Relaxed structures: CdSe/Hg0.5Cd0.5Se on CdSe(001)

Each layer is strained to the substrate's lattice, and an alloy is one quasirandom cell.

Bulk Hg0.5Cd0.5Se, strained in its (001) plane (Hg0.5Cd0.5Se), relaxed in r2SCAN+rVV10:
{"group": "C2", "cell": {"a": 12.23, "b": 12.23, "c": 12.349, "beta": 90.0}, "sites": [["Cd", "4c", 0.1244, 0.625, 0.3755], ["Cd", "4c", 0.1248, 0.625, 0.8746], ["Cd", "4c", 0.1249, 0.3754, 0.6248], ["Cd", "4c", 0.125, 0.8746, 0.6242], ["Hg", "4c", 0.1249, 0.8744, 0.1256], ["Hg", "4c", 0.125, 0.3756, 0.1256], ["Hg", "4c", 0.1254, 0.125, 0.8744], ["Hg", "4c", 0.1258, 0.125, 0.3758], ["Se", "2a", 0, 0.25, 0], ["Se", "2a", 0, 0.7484, 0], ["Se", "2b", 0, 0.2516, 0.5], ["Se", "2b", 0, 0.75, 0.5], ["Se", "4c", 0.0006, 0.9994, 0.7486], ["Se", "4c", 0.001, 0.501, 0.7488], ["Se", "4c", 0.2484, 0.7501, 0.7499], ["Se", "4c", 0.2488, 0.499, 0.4987], ["Se", "4c", 0.2495, 0.5006, 0.9989], ["Se", "4c", 0.25, 0.7499, 0.2525]]}

A superlattice of the two layers (36 Cd, 12 Hg and 48 Se atoms), relaxed in r2SCAN:
96
Lattice="8.6479 0 0 0 8.6479 0 0 0 36.8683" pbc="T T T"
Cd 0.001 4.327 0.761
Cd 4.324 4.328 0.765
Cd 0.001 8.645 0.76
Cd 4.324 8.645 0.763
Se 6.487 0 2.291
Se 2.161 4.325 2.291
Se 6.487 4.324 2.292
Se 2.162 8.647 2.289
Cd 2.162 2.162 3.819
Cd 6.487 2.162 3.82
Cd 2.162 6.486 3.821
Cd 6.487 6.486 3.822
Se 0.001 2.162 5.349
Se 4.324 2.162 5.348
Se 4.324 6.486 5.35
Se 0 6.486 5.35
Cd 0 0 6.879
Cd 4.324 0 6.879
Cd 0 4.324 6.879
Cd 4.324 4.324 6.878
Se 2.162 0 8.406
Se 6.486 0 8.407
Se 2.162 4.324 8.407
Se 6.486 4.324 8.407
Cd 2.161 2.162 9.934
Cd 6.486 2.162 9.934
Cd 2.162 6.486 9.934
Cd 6.486 6.486 9.935
Se 0 2.161 11.463
Se 4.324 2.16 11.461
Se 0 6.486 11.463
Se 4.324 6.487 11.462
Cd 0 0 12.992
Cd 4.323 0 12.991
Cd 0 4.324 12.991
Cd 4.323 4.323 12.987
Se 2.162 0.001 14.521
Se 6.485 0.001 14.519
Se 2.163 4.322 14.518
Se 6.483 4.322 14.515
Cd 2.165 2.162 16.05
Cd 6.481 2.162 16.047
Cd 2.166 6.485 16.044
Cd 6.48 6.485 16.042
Se 4.325 2.163 17.582
Se 8.645 2.178 17.569
Se 4.324 6.486 17.578
Se 8.646 6.466 17.563
Cd 4.328 0 19.106
Cd 4.33 4.326 19.11
Cd 8.642 4.323 19.118
Hg 8.641 8.643 19.107
Se 2.173 0.001 20.645
Se 2.164 4.322 20.631
Se 6.484 4.342 20.645
Se 6.471 8.637 20.659
Hg 2.166 2.165 22.199
Hg 6.481 2.169 22.197
Hg 2.169 6.482 22.198
Cd 6.484 6.486 22.199
Se -0.001 2.163 23.749
Se 4.339 6.471 23.749
Se 8.639 6.488 23.735
Se 4.323 2.171 23.764
Cd 4.325 4.326 25.298
Hg 8.642 4.33 25.302
Hg 4.328 8.641 25.301
Hg 8.646 8.645 25.3
Se 2.175 4.34 26.839
Se 6.467 4.324 26.852
Se 2.162 8.638 26.856
Se 6.488 8.646 26.868
Hg 2.169 2.17 28.392
Cd 6.485 2.166 28.381
Cd 2.165 6.483 28.394
Cd 6.481 6.48 28.387
Se 4.345 2.164 29.942
Se 8.634 2.177 29.926
Se 4.324 6.485 29.925
Se 8.646 6.464 29.91
Cd 4.331 4.329 31.466
Cd 8.644 4.326 31.472
Cd 4.327 8.644 31.457
Hg 8.639 8.641 31.457
Se 2.164 4.325 32.985
Se 6.486 4.342 33.001
Se 2.171 8.647 32.992
Se 6.47 8.632 33.011
Hg 2.162 2.164 34.547
Hg 6.484 2.165 34.547
Hg 2.165 6.484 34.553
Cd 6.488 6.483 34.556
Se 0 2.163 36.107
Se 4.322 2.163 36.112
Se 4.34 6.486 36.102
Se 8.637 6.486 36.099
